Relaxed structures: Fm-3m K2O(111) on I4/m Ga2Te5(100)

6 cells of K2O(111) on 2 of Ga2Te5(100), with [1-21] along [010]; the film is strained by +3.4% and +2.2% in the plane and −2.5% along its normal. The learned potential PET-MAD placed the film on the substrate, for up to three pairs of terminations. DFT then relaxed up to 6 Å on each side of the interface, with the rest of the substrate held and the rest of the film rigid, and the same atoms of each slab alone.

The interface (24 Ga, 60 K, 30 O and 60 Te atoms), relaxed in r2SCAN+rVV10:
174
Lattice="0 8.0161 0 -13.7225 0 0 0 0 56" pbc="T T F"
Te -6.863 6.47 7.09
Te -0.002 6.47 7.09
Te -10.294 1.285 7.171
Te -3.433 1.285 7.171
Ga -12.055 7.83 8.497
Ga -8.532 7.83 8.498
Ga -5.193 7.83 8.497
Ga -1.67 7.83 8.498
Te -10.29 3.82 8.775
Te -3.429 3.82 8.775
Te -6.862 1.382 9.883
Te -0.001 1.382 9.883
Te -10.294 6.614 10.095
Te -3.432 6.614 10.095
Te -6.862 5.334 11.045
Te -0.001 5.334 11.045
Te -10.293 2.45 11.186
Te -3.432 2.45 11.186
Te -6.861 0 12.533
Te 0 0 12.533
Ga -12.007 4.008 12.533
Ga -8.577 4.008 12.533
Ga -5.146 4.008 12.533
Ga -1.715 4.008 12.533
Te -10.292 5.493 13.897
Te -3.431 5.493 13.897
Te -6.861 2.644 14.018
Te 0 2.644 14.018
Te -10.292 1.364 15.057
Te -3.431 1.364 15.057
Te -6.861 6.531 15.178
Te 0 6.531 15.178
Ga -12.007 0 16.541
Ga -8.577 0 16.541
Ga -5.146 0 16.541
Ga -1.715 0 16.541
Te -10.292 4.008 16.541
Te -3.431 4.008 16.541
Te -6.861 1.485 17.905
Te 0 1.485 17.905
Te -10.292 6.652 18.026
Te -3.431 6.652 18.026
Te -6.861 5.372 19.065
Te 0 5.372 19.065
Te -10.292 2.523 19.186
Te -3.431 2.523 19.186
Te -6.861 0 20.549
Te 0 0 20.549
Ga -12.007 4.008 20.549
Ga -8.577 4.008 20.549
Ga -5.146 4.008 20.549
Ga -1.715 4.008 20.549
Te -10.292 5.493 21.913
Te -3.431 5.493 21.913
Te -6.861 2.644 22.034
Te 0 2.644 22.034
Te -10.292 1.364 23.073
Te -3.431 1.364 23.073
Te -6.861 6.531 23.194
Te 0 6.531 23.194
Ga -12.007 0 24.558
Ga -8.577 0 24.558
Ga -5.146 0 24.558
Ga -1.715 0 24.558
Te -10.292 4.008 24.558
Te -3.431 4.008 24.558
Te -0.001 1.519 25.821
Te -6.859 1.475 25.995
Te -10.283 6.664 26.046
Te -3.44 6.669 26.032
Te -6.901 5.29 26.986
Te -3.394 2.582 27.241
Te -13.665 5.479 27.212
Te -10.333 2.51 27.256
Te -6.853 7.924 28.277
Ga -8.629 4.008 28.611
Ga -5.073 4.123 28.573
Ga -1.745 4.147 28.627
Ga -12.01 4.016 28.686
Te -13.697 7.811 28.862
Te -3.466 5.734 29.823
Te -6.768 2.616 29.95
Te -0.114 2.674 30.087
Te -10.253 5.405 30.065
K -1.248 7.911 32.418
K -10.363 0.197 32.534
K -5.646 7.957 32.473
K -3.508 3.907 32.691
K -12.505 4.238 32.778
K -8.139 4.179 32.76
O -3.497 1.291 33.72
O -8.125 1.394 33.827
O -5.796 5.385 33.799
O -1.13 5.396 33.833
O -12.527 1.395 33.854
O -10.325 5.444 33.928
K -1.118 2.649 34.433
K -5.825 2.649 34.48
K -3.453 6.672 34.526
K -10.332 2.728 34.622
K -12.607 6.822 34.597
K -8.056 6.813 34.571
K -3.465 1.365 36.349
K -12.621 1.393 36.45
K -8.049 1.382 36.442
K -5.766 5.366 36.391
K -1.169 5.357 36.404
K -10.327 5.404 36.467
O -10.329 2.711 37.331
O -5.761 2.698 37.28
O -1.18 2.698 37.279
O -12.62 6.729 37.326
O -8.038 6.729 37.319
O -3.469 6.705 37.294
K -10.33 0.033 38.138
K -5.756 0.033 38.138
K -1.182 0.033 38.138
K -12.617 4.041 38.138
K -8.043 4.041 38.138
K -3.469 4.041 38.138
K -10.33 2.703 39.95
K -5.756 2.703 39.95
K -1.182 2.703 39.95
K -12.618 6.711 39.95
K -8.043 6.711 39.95
K -3.469 6.711 39.95
O -10.33 0.033 40.824
O -5.756 0.033 40.824
O -1.182 0.033 40.824
O -12.617 4.041 40.824
O -8.043 4.041 40.824
O -3.469 4.041 40.824
K -12.617 1.369 41.701
K -8.043 1.369 41.701
K -3.469 1.369 41.701
K -10.33 5.377 41.701
K -5.756 5.377 41.701
K -1.182 5.377 41.701
K -10.33 0.031 43.513
K -5.756 0.031 43.513
K -1.182 0.031 43.513
K -12.618 4.039 43.513
K -8.043 4.039 43.513
K -3.469 4.039 43.513
O -12.615 1.366 44.374
O -8.041 1.366 44.374
O -3.467 1.366 44.374
O -10.328 5.374 44.374
O -5.754 5.374 44.374
O -1.18 5.374 44.374
K -10.334 2.7 45.241
K -5.759 2.7 45.241
K -1.185 2.7 45.241
K -12.621 6.708 45.241
K -8.046 6.708 45.241
K -3.472 6.708 45.241
K -12.616 1.353 47.055
K -8.042 1.353 47.055
K -3.467 1.353 47.055
K -10.329 5.361 47.055
K -5.755 5.361 47.055
K -1.18 5.361 47.055
O -10.335 2.7 47.924
O -5.761 2.7 47.924
O -1.187 2.7 47.924
O -12.622 6.708 47.924
O -8.048 6.708 47.924
O -3.474 6.708 47.924
K -10.329 0.007 48.926
K -5.755 0.007 48.926
K -1.181 0.007 48.926
K -12.616 4.015 48.926
K -8.042 4.015 48.926
K -3.468 4.015 48.926

The strained slab of Fm-3m K2O(111) alone (60 K and 30 O atoms), relaxed in r2SCAN+rVV10:
90
Lattice="0 8.0161 0 -13.7225 0 0 0 0 30.24" pbc="T T F"
K -10.335 0.066 7.073
K -5.761 0.066 7.073
K -1.187 0.066 7.073
K -12.622 4.074 7.073
K -8.048 4.074 7.073
K -3.474 4.074 7.073
O -12.625 1.384 8.023
O -8.05 1.384 8.023
O -3.476 1.384 8.023
O -10.337 5.392 8.023
O -5.763 5.392 8.023
O -1.189 5.392 8.023
K -10.337 2.724 8.881
K -5.763 2.724 8.881
K -1.188 2.724 8.881
K -12.624 6.732 8.881
K -8.05 6.732 8.881
K -3.475 6.732 8.881
K -12.624 1.379 10.695
K -8.049 1.379 10.695
K -3.475 1.379 10.695
K -10.336 5.387 10.695
K -5.762 5.387 10.695
K -1.188 5.387 10.695
O -10.336 2.713 11.563
O -5.762 2.713 11.563
O -1.188 2.713 11.563
O -12.623 6.721 11.563
O -8.049 6.721 11.563
O -3.475 6.721 11.563
K -10.335 0.039 12.433
K -5.761 0.039 12.433
K -1.187 0.039 12.433
K -12.622 4.047 12.433
K -8.048 4.047 12.433
K -3.474 4.047 12.433
K -10.335 2.709 14.244
K -5.761 2.709 14.244
K -1.187 2.709 14.244
K -12.623 6.718 14.244
K -8.048 6.718 14.244
K -3.474 6.718 14.244
O -10.335 0.039 15.119
O -5.761 0.039 15.119
O -1.187 0.039 15.119
O -12.623 4.047 15.119
O -8.048 4.047 15.119
O -3.474 4.047 15.119
K -12.622 1.375 15.996
K -8.048 1.375 15.996
K -3.474 1.375 15.996
K -10.335 5.383 15.996
K -5.761 5.383 15.996
K -1.187 5.383 15.996
K -10.335 0.037 17.807
K -5.761 0.037 17.807
K -1.187 0.037 17.807
K -12.623 4.045 17.807
K -8.048 4.045 17.807
K -3.474 4.045 17.807
O -12.62 1.372 18.669
O -8.046 1.372 18.669
O -3.472 1.372 18.669
O -10.333 5.38 18.669
O -5.759 5.38 18.669
O -1.185 5.38 18.669
K -10.339 2.706 19.536
K -5.764 2.706 19.536
K -1.19 2.706 19.536
K -12.626 6.714 19.536
K -8.052 6.714 19.536
K -3.477 6.714 19.536
K -12.621 1.359 21.35
K -8.047 1.359 21.35
K -3.473 1.359 21.35
K -10.334 5.367 21.35
K -5.76 5.367 21.35
K -1.185 5.367 21.35
O -10.34 2.706 22.219
O -5.766 2.706 22.219
O -1.192 2.706 22.219
O -12.627 6.714 22.219
O -8.053 6.714 22.219
O -3.479 6.714 22.219
K -10.334 0.013 23.221
K -5.76 0.013 23.221
K -1.186 0.013 23.221
K -12.621 4.021 23.221
K -8.047 4.021 23.221
K -3.473 4.021 23.221
